Relaxed structures: Fd-3m ScNi2(110) on P63/mmc Ru(10-11)

2 cells of ScNi2(110) on 5 of Ru(10-11), with [1-12] along [4-51-3]; the film is strained by +0.6% and −1.3% in the plane and +0.6% along its normal. The learned potential PET-MAD placed the film on the substrate, for up to three pairs of terminations. DFT then relaxed up to 6 Å on each side of the interface, with the rest of the substrate held and the rest of the film rigid, and the same atoms of each slab alone.

The interface (40 Ni, 60 Ru and 20 Sc atoms), relaxed in r2SCAN+rVV10:
120
Lattice="-6.7479 -4.8653 0 6.7479 -4.8653 0 0 0 35.84" pbc="T T F"
Ru -5.4 -5.038 6.608
Ru -2.7 -5.038 6.608
Ru -0.001 -5.038 6.608
Ru 2.698 -5.038 6.608
Ru 5.397 -5.038 6.608
Ru -1.35 -7.259 6.892
Ru 1.349 -7.259 6.892
Ru -2.699 -2.393 6.892
Ru 0 -2.393 6.892
Ru 2.699 -2.393 6.892
Ru -0.002 -8.813 8.564
Ru -4.051 -3.947 8.564
Ru -1.352 -3.947 8.564
Ru 1.348 -3.947 8.564
Ru 4.047 -3.947 8.564
Ru -2.7 -6.187 8.868
Ru 0 -6.187 8.868
Ru 2.699 -6.187 8.868
Ru -1.35 -1.321 8.868
Ru 1.349 -1.321 8.868
Ru -1.35 -7.674 10.617
Ru 1.349 -7.674 10.617
Ru -2.7 -2.808 10.617
Ru -0.001 -2.808 10.617
Ru 2.698 -2.808 10.617
Ru -4.049 -5.054 10.954
Ru -1.35 -5.054 10.954
Ru 1.349 -5.054 10.954
Ru 4.048 -5.054 10.954
Ru -0.001 -0.188 10.954
Ru -2.697 -6.555 12.644
Ru -0.001 -6.551 12.635
Ru 2.694 -6.551 12.645
Ru -1.349 -1.696 12.661
Ru 1.352 -1.698 12.658
Ru -5.399 -3.938 12.974
Ru -2.701 -3.934 13.002
Ru 0.004 -3.932 12.99
Ru 2.698 -3.932 12.987
Ru 5.403 -3.941 12.982
Ru -4.057 -5.388 14.705
Ru -1.342 -5.388 14.692
Ru 1.345 -5.384 14.702
Ru 4.062 -5.425 14.687
Ru 0.001 -0.563 14.704
Ru -2.692 -7.659 15.022
Ru 0.019 -7.663 14.999
Ru 2.676 -7.653 15.035
Ru -1.337 -2.812 15.119
Ru 1.341 -2.791 15.098
Ru -5.421 -4.34 16.735
Ru 2.724 -4.298 16.734
Ru 5.4 -4.313 16.667
Ru -2.721 -4.274 16.775
Ru -1.306 -6.599 16.923
Ru -0.007 -4.287 16.877
Ru -3.955 -6.547 16.995
Ru 1.284 -6.505 16.97
Ru 4.013 -6.544 17.017
Ru -0.007 -1.64 17.16
Ni 2.262 -7.909 18.596
Ni 1.654 -3.059 18.59
Ni 5.11 -5.385 18.802
Ni -1.747 -5.308 18.783
Sc -2.359 -7.861 19.248
Ni 0.243 -9.046 19.426
Ni 0.179 -6.64 19.385
Sc 2.541 -5.421 19.434
Sc -4.234 -5.444 19.476
Sc -2.191 -2.948 19.506
Ni 0.088 -4.243 19.79
Ni 0.131 -1.753 19.803
Ni 1.817 -7.836 20.887
Ni 1.838 -3.012 20.921
Ni -1.5 -5.539 21.008
Ni 5.268 -5.347 21.026
Sc -0.733 -7.862 21.954
Ni -3.25 -6.647 22.113
Ni 3.541 -6.644 22.081
Sc 1.011 -5.461 22.057
Sc -5.739 -5.396 22.077
Ni -3.217 -4.213 22.069
Ni 3.51 -4.217 22.107
Sc -0.685 -3.006 22.119
Ni 1.836 -7.859 23.294
Ni 1.836 -3.001 23.315
Ni -1.564 -5.435 23.351
Ni 5.186 -5.426 23.362
Ni 0.15 -9.079 24.521
Sc -2.38 -7.861 24.521
Ni 0.152 -6.645 24.522
Sc -4.067 -5.429 24.521
Sc 2.681 -5.429 24.521
Ni 0.15 -4.214 24.521
Sc -2.38 -2.996 24.521
Ni 0.152 -1.78 24.522
Ni 1.851 -7.862 25.731
Ni -1.548 -5.429 25.735
Ni 5.2 -5.429 25.735
Ni 1.851 -2.997 25.731
Sc -0.67 -7.86 26.854
Ni -3.225 -6.646 26.942
Ni 3.523 -6.646 26.942
Sc -5.775 -5.427 26.855
Sc 0.973 -5.427 26.855
Ni -3.223 -4.213 26.943
Ni 3.525 -4.213 26.943
Sc -0.67 -2.995 26.854
Ni 1.956 -7.862 28.25
Ni -1.66 -5.43 28.252
Ni 5.087 -5.43 28.252
Ni 1.956 -2.997 28.25
Ni 0.148 -9.078 29.076
Ni 0.152 -6.644 29.079
Ni 0.148 -4.213 29.076
Ni 0.152 -1.779 29.079
Sc -2.255 -7.859 29.261
Sc -4.195 -5.427 29.261
Sc 2.553 -5.427 29.261
Sc -2.255 -2.993 29.261

The strained slab of Fd-3m ScNi2(110) alone (40 Ni and 20 Sc atoms), relaxed in r2SCAN+rVV10:
60
Lattice="-6.7479 -4.8653 0 6.7479 -4.8653 0 0 0 24" pbc="T T F"
Ni 2.003 -7.856 6.67
Ni -1.71 -5.423 6.67
Ni 5.038 -5.423 6.67
Ni 2.003 -2.991 6.67
Sc -2.299 -7.856 7.605
Sc -4.155 -5.423 7.604
Sc 2.593 -5.423 7.604
Sc -2.299 -2.991 7.605
Ni 0.147 -9.072 7.793
Ni 0.147 -6.639 7.793
Ni 0.147 -4.207 7.793
Ni 0.147 -1.774 7.793
Ni 1.834 -7.856 8.942
Ni -1.54 -5.423 8.943
Ni 5.208 -5.423 8.943
Ni 1.834 -2.99 8.942
Sc -0.697 -7.856 10.148
Ni -3.227 -6.639 10.138
Ni 3.521 -6.639 10.138
Sc -5.756 -5.423 10.148
Sc 0.992 -5.423 10.148
Ni -3.227 -4.207 10.138
Ni 3.521 -4.207 10.138
Sc -0.697 -2.99 10.148
Ni 1.84 -7.856 11.35
Ni 1.84 -2.99 11.35
Ni -1.547 -5.423 11.351
Ni 5.201 -5.423 11.351
Ni 0.146 -9.073 12.562
Sc -2.384 -7.854 12.563
Ni 0.148 -6.638 12.563
Sc -4.071 -5.422 12.563
Sc 2.677 -5.422 12.563
Ni 0.146 -4.207 12.562
Sc -2.384 -2.989 12.563
Ni 0.148 -1.773 12.563
Ni 1.847 -7.856 13.772
Ni -1.552 -5.422 13.776
Ni 5.196 -5.422 13.776
Ni 1.847 -2.99 13.772
Sc -0.674 -7.854 14.895
Sc -5.779 -5.42 14.896
Sc 0.969 -5.42 14.896
Sc -0.674 -2.988 14.895
Ni -3.229 -6.639 14.983
Ni 3.519 -6.639 14.983
Ni -3.226 -4.206 14.984
Ni 3.522 -4.206 14.984
Ni 1.952 -7.855 16.291
Ni -1.664 -5.423 16.294
Ni 5.084 -5.423 16.294
Ni 1.952 -2.99 16.291
Ni 0.145 -9.071 17.117
Ni 0.148 -6.637 17.12
Ni 0.145 -4.206 17.117
Ni 0.148 -1.772 17.12
Sc -2.258 -7.852 17.303
Sc -4.199 -5.42 17.303
Sc 2.549 -5.42 17.303
Sc -2.258 -2.987 17.303

The interface (40 Ni, 60 Ru and 20 Sc atoms), relaxed in r2SCAN+rVV10:
120
Lattice="-6.7479 -4.8653 0 6.7479 -4.8653 0 0 0 38.4" pbc="T T F"
Ru -5.4 -5.038 7.537
Ru -2.7 -5.038 7.537
Ru -0.001 -5.038 7.537
Ru 2.698 -5.038 7.537
Ru 5.397 -5.038 7.537
Ru -1.35 -7.259 7.822
Ru 1.349 -7.259 7.822
Ru -2.699 -2.393 7.822
Ru 0 -2.393 7.822
Ru 2.699 -2.393 7.822
Ru -0.002 -8.813 9.493
Ru -4.051 -3.947 9.493
Ru -1.352 -3.947 9.493
Ru 1.348 -3.947 9.493
Ru 4.047 -3.947 9.493
Ru -2.7 -6.187 9.798
Ru 0 -6.187 9.798
Ru 2.699 -6.187 9.798
Ru -1.35 -1.321 9.798
Ru 1.349 -1.321 9.798
Ru -1.35 -7.674 11.547
Ru 1.349 -7.674 11.547
Ru -2.7 -2.808 11.547
Ru -0.001 -2.808 11.547
Ru 2.698 -2.808 11.547
Ru -4.049 -5.054 11.884
Ru -1.35 -5.054 11.884
Ru 1.349 -5.054 11.884
Ru 4.048 -5.054 11.884
Ru -0.001 -0.188 11.884
Ru -2.701 -6.564 13.573
Ru 0.001 -6.558 13.58
Ru 2.702 -6.557 13.575
Ru -1.357 -1.696 13.564
Ru 1.349 -1.684 13.583
Ru -5.387 -3.92 13.918
Ru -2.702 -3.937 13.924
Ru -0.007 -3.932 13.923
Ru 2.702 -3.934 13.923
Ru 5.395 -3.942 13.928
Ru -4.042 -5.429 15.61
Ru -1.382 -5.423 15.611
Ru 1.358 -5.413 15.619
Ru 0.007 -0.528 15.591
Ru 4.049 -5.403 15.652
Ru -2.702 -7.664 16.009
Ru 2.703 -7.658 15.996
Ru 0.005 -7.629 15.997
Ru -1.384 -2.804 15.964
Ru 1.363 -2.78 15.963
Ru -5.357 -4.356 17.622
Ru -0.048 -4.362 17.583
Ru -2.735 -4.323 17.68
Ru 2.729 -4.277 17.666
Ru 5.421 -4.333 17.657
Ru -0.059 -1.728 17.861
Ru -4.066 -6.54 18.041
Ru -1.352 -6.536 18.007
Ru 1.426 -6.499 17.951
Ru 4.057 -6.467 18.154
Ni 0.287 -8.142 19.405
Ni 1.026 -3.287 19.351
Ni -4.13 -4.756 19.978
Sc 4.621 -3.463 20
Sc -1.66 -3.421 19.95
Ni 2.538 -7.282 20.126
Ni 2.536 -4.922 20.107
Sc 0.08 -0.885 20.241
Sc 0.062 -5.829 20.306
Ni 2.569 -2.209 20.55
Ni 4.233 -6.029 21.369
Ni -2.448 -5.843 21.419
Ni 1.027 -8.444 21.566
Ni 0.993 -3.614 21.589
Ni -0.778 -7.202 22.614
Ni 5.942 -4.751 22.63
Sc -3.217 -3.56 22.571
Ni -0.747 -2.324 22.625
Sc -4.976 -5.955 22.725
Sc 1.798 -6.046 22.684
Ni -0.753 -4.756 22.703
Sc 3.451 -3.571 22.71
Ni 4.298 -6.008 23.843
Ni 0.887 -8.43 23.9
Ni -2.442 -5.996 23.864
Ni 0.9 -3.548 23.916
Sc -1.616 -8.422 25.095
Ni 2.601 -7.207 25.094
Sc 0.071 -5.989 25.095
Ni -4.145 -4.773 25.095
Ni 2.603 -4.773 25.095
Sc -1.616 -3.557 25.095
Ni 2.601 -2.342 25.094
Sc 0.071 -1.124 25.095
Ni 0.892 -8.423 26.261
Ni -2.462 -5.99 26.322
Ni 4.286 -5.99 26.322
Ni 0.892 -3.557 26.261
Ni -0.776 -7.204 27.513
Sc -4.985 -5.989 27.468
Sc 1.763 -5.989 27.468
Ni -0.777 -4.777 27.513
Ni 5.971 -4.777 27.513
Sc -3.294 -3.557 27.488
Sc 3.454 -3.557 27.488
Ni -0.776 -2.339 27.513
Ni 0.907 -8.423 28.635
Ni 0.907 -3.558 28.635
Ni -2.35 -5.989 28.838
Ni 4.398 -5.989 28.838
Ni 2.599 -7.2 29.741
Ni -4.147 -4.779 29.743
Ni 2.601 -4.779 29.743
Ni 2.599 -2.335 29.741
Sc -1.694 -8.422 29.954
Sc 0.208 -5.988 29.994
Sc -1.694 -3.557 29.954
Sc 0.208 -1.123 29.994
Ni 0.764 -8.422 30.894
Ni 0.764 -3.557 30.894

The strained slab of Fd-3m ScNi2(110) alone (40 Ni and 20 Sc atoms), relaxed in r2SCAN+rVV10:
60
Lattice="-6.7479 -4.8653 0 6.7479 -4.8653 0 0 0 25.6" pbc="T T F"
Ni 0.738 -8.419 6.98
Ni 0.738 -3.554 6.98
Sc -1.7 -8.419 7.911
Sc 0.181 -5.987 7.924
Sc -1.701 -3.554 7.911
Sc 0.181 -1.122 7.924
Ni 2.583 -7.195 8.133
Ni -4.165 -4.778 8.133
Ni 2.583 -4.778 8.133
Ni 2.583 -2.33 8.133
Ni -2.379 -5.987 9.059
Ni 4.369 -5.987 9.059
Ni 0.907 -8.419 9.232
Ni 0.907 -3.554 9.232
Ni -0.786 -7.201 10.371
Sc -4.978 -5.986 10.434
Sc 1.77 -5.987 10.434
Ni -0.786 -4.772 10.371
Ni 5.962 -4.772 10.371
Sc -3.303 -3.554 10.4
Sc 3.445 -3.554 10.4
Ni -0.786 -2.336 10.371
Ni 0.888 -8.42 11.601
Ni -2.467 -5.987 11.575
Ni 4.28 -5.987 11.575
Ni 0.888 -3.554 11.601
Sc -1.627 -8.419 12.81
Ni 2.589 -7.204 12.81
Sc 0.06 -5.986 12.81
Ni -4.156 -4.77 12.81
Ni 2.592 -4.77 12.81
Sc -1.627 -3.553 12.81
Ni 2.59 -2.339 12.81
Sc 0.06 -1.12 12.81
Ni 0.88 -8.419 13.977
Ni -2.474 -5.987 14.037
Ni 4.274 -5.987 14.037
Ni 0.88 -3.554 13.977
Ni -0.787 -7.2 15.229
Sc -4.996 -5.986 15.183
Sc 1.752 -5.986 15.183
Ni -0.789 -4.773 15.228
Ni 5.959 -4.773 15.228
Sc -3.306 -3.553 15.204
Sc 3.442 -3.553 15.204
Ni -0.787 -2.335 15.229
Ni 0.896 -8.42 16.35
Ni 0.896 -3.554 16.35
Ni -2.361 -5.986 16.553
Ni 4.386 -5.986 16.553
Ni 2.587 -7.196 17.457
Ni -4.158 -4.775 17.459
Ni 2.59 -4.775 17.459
Ni 2.587 -2.331 17.457
Sc -1.705 -8.419 17.67
Sc 0.196 -5.984 17.71
Sc -1.705 -3.553 17.67
Sc 0.196 -1.119 17.71
Ni 0.753 -8.419 18.61
Ni 0.753 -3.554 18.61

The interface (40 Ni, 60 Ru and 20 Sc atoms), relaxed in r2SCAN+rVV10:
120
Lattice="-6.7479 -4.8653 0 6.7479 -4.8653 0 0 0 38.4" pbc="T T F"
Ru -5.4 -5.038 7.668
Ru -2.7 -5.038 7.668
Ru -0.001 -5.038 7.668
Ru 2.698 -5.038 7.668
Ru 5.397 -5.038 7.668
Ru -1.35 -7.259 7.952
Ru 1.349 -7.259 7.952
Ru -2.699 -2.393 7.952
Ru 0 -2.393 7.952
Ru 2.699 -2.393 7.952
Ru -0.002 -8.813 9.624
Ru -4.051 -3.947 9.624
Ru -1.352 -3.947 9.624
Ru 1.348 -3.947 9.624
Ru 4.047 -3.947 9.624
Ru -2.7 -6.187 9.928
Ru 0 -6.187 9.928
Ru 2.699 -6.187 9.928
Ru -1.35 -1.321 9.928
Ru 1.349 -1.321 9.928
Ru -1.35 -7.674 11.678
Ru 1.349 -7.674 11.678
Ru -2.7 -2.808 11.678
Ru -0.001 -2.808 11.678
Ru 2.698 -2.808 11.678
Ru -4.049 -5.054 12.014
Ru -1.35 -5.054 12.014
Ru 1.349 -5.054 12.014
Ru 4.048 -5.054 12.014
Ru -0.001 -0.188 12.014
Ru -2.703 -6.56 13.701
Ru 2.693 -6.559 13.718
Ru -0.002 -6.541 13.707
Ru -1.353 -1.691 13.72
Ru 1.354 -1.689 13.715
Ru 2.691 -3.942 14.049
Ru 5.409 -3.925 14.039
Ru -5.409 -3.931 14.053
Ru -2.704 -3.932 14.053
Ru 0.007 -3.927 14.053
Ru -4.032 -5.372 15.747
Ru -1.373 -5.395 15.732
Ru 4.054 -5.412 15.718
Ru 1.359 -5.431 15.805
Ru -0.016 -0.552 15.761
Ru -2.713 -7.647 16.092
Ru -0.039 -7.644 16.078
Ru -1.353 -2.797 16.127
Ru 1.35 -2.838 16.098
Ru 2.741 -7.646 16.167
Ru -5.42 -4.27 17.675
Ru -0.029 -4.305 17.798
Ru 2.711 -4.346 17.798
Ru 5.424 -4.283 17.807
Ru -4.116 -6.543 18.027
Ru -1.386 -6.545 18.002
Ru 4.164 -6.499 18.045
Ru -2.721 -4.304 18.023
Ru 0.062 -1.692 18.138
Ru 1.253 -6.569 18.259
Ni -0.659 -7.974 19.947
Ni -1.123 -3.042 19.871
Ni -0.786 -5.42 20.045
Sc 1.473 -3.998 20.002
Ni 5.682 -5.489 20.066
Sc -5.088 -4.513 20.092
Sc -3.05 -6.824 20.193
Sc 3.114 -6.677 20.251
Ni -2.562 -4.307 21.235
Ni 0.654 -1.843 21.202
Ni 0.752 -6.664 21.281
Ni 4.198 -4.235 21.284
Sc -0.07 -9.132 22.458
Ni 2.455 -7.939 22.494
Ni -4.293 -5.512 22.462
Ni 2.462 -5.447 22.501
Sc -0.061 -4.245 22.484
Ni 2.439 -3.036 22.461
Sc -1.751 -1.847 22.472
Sc -1.67 -6.684 22.593
Ni 0.799 -6.69 23.69
Ni -2.613 -4.284 23.663
Ni 4.131 -4.242 23.677
Ni 0.761 -1.825 23.657
Ni -0.912 -7.914 24.899
Sc -3.473 -6.692 24.898
Sc 3.305 -6.696 24.892
Ni -0.915 -5.473 24.902
Ni 5.823 -5.477 24.885
Sc -5.143 -4.256 24.892
Sc 1.614 -4.267 24.904
Ni -0.922 -3.046 24.88
Ni 0.774 -6.692 26.088
Ni -2.612 -4.259 26.089
Ni 4.136 -4.259 26.089
Ni 0.774 -1.827 26.088
Sc -0.072 -9.123 27.325
Ni 2.455 -7.908 27.308
Sc -1.767 -6.691 27.323
Ni -4.293 -5.477 27.308
Ni 2.455 -5.477 27.308
Sc -0.072 -4.258 27.325
Ni 2.455 -3.043 27.308
Sc -1.767 -1.826 27.323
Ni 0.781 -6.692 28.483
Ni -2.619 -4.26 28.482
Ni 4.129 -4.26 28.482
Ni 0.781 -1.827 28.483
Ni -0.92 -7.908 29.646
Ni -0.919 -5.475 29.648
Ni 5.829 -5.475 29.648
Ni -0.92 -3.043 29.646
Sc -3.359 -6.691 29.86
Sc 3.389 -6.691 29.86
Sc -5.231 -4.26 29.863
Sc 1.517 -4.26 29.863
Ni 0.919 -6.694 30.767
Ni -2.762 -4.259 30.767
Ni 3.986 -4.259 30.767
Ni 0.919 -1.829 30.767

The strained slab of Fd-3m ScNi2(110) alone (40 Ni and 20 Sc atoms), relaxed in r2SCAN+rVV10:
60
Lattice="-6.7479 -4.8653 0 6.7479 -4.8653 0 0 0 24" pbc="T T F"
Sc -3.34 -6.682 6.666
Sc 3.408 -6.682 6.666
Sc -5.264 -4.249 6.665
Sc 1.484 -4.249 6.665
Ni -0.928 -7.898 6.834
Ni -0.928 -5.466 6.834
Ni 5.82 -5.466 6.834
Ni -0.928 -3.033 6.834
Ni 0.859 -6.682 7.697
Ni -2.715 -4.249 7.697
Ni 4.033 -4.249 7.697
Ni 0.859 -1.817 7.697
Ni 2.446 -7.898 8.994
Ni -4.302 -5.465 8.994
Ni 2.446 -5.465 8.994
Ni 2.446 -3.033 8.994
Sc -0.112 -9.115 9.066
Sc -1.744 -6.682 9.066
Sc -0.112 -4.249 9.066
Sc -1.744 -1.817 9.066
Ni 0.769 -6.682 10.204
Ni -2.625 -4.249 10.205
Ni 4.123 -4.249 10.205
Ni 0.769 -1.817 10.204
Ni -0.928 -7.898 11.428
Sc -3.474 -6.682 11.425
Sc 3.274 -6.682 11.425
Ni -0.928 -5.465 11.428
Ni 5.82 -5.465 11.428
Sc -5.13 -4.249 11.425
Sc 1.618 -4.249 11.425
Ni -0.928 -3.033 11.428
Ni 0.765 -6.682 12.623
Ni -2.621 -4.249 12.625
Ni 4.127 -4.249 12.625
Ni 0.765 -1.817 12.623
Ni 2.447 -7.899 13.844
Ni -4.302 -5.467 13.843
Ni 2.446 -5.467 13.843
Ni 2.447 -3.033 13.844
Sc -0.081 -9.113 13.86
Sc -1.776 -6.681 13.859
Sc -0.081 -4.248 13.86
Sc -1.776 -1.816 13.859
Ni 0.773 -6.682 15.018
Ni -2.628 -4.25 15.017
Ni 4.12 -4.25 15.017
Ni 0.773 -1.817 15.018
Ni -0.929 -7.898 16.182
Ni -0.928 -5.465 16.183
Ni 5.82 -5.465 16.183
Ni -0.929 -3.033 16.182
Sc -3.367 -6.682 16.395
Sc 3.38 -6.682 16.395
Sc -5.24 -4.25 16.398
Sc 1.508 -4.25 16.398
Ni 0.91 -6.684 17.302
Ni -2.771 -4.249 17.302
Ni 3.977 -4.249 17.302
Ni 0.91 -1.819 17.302
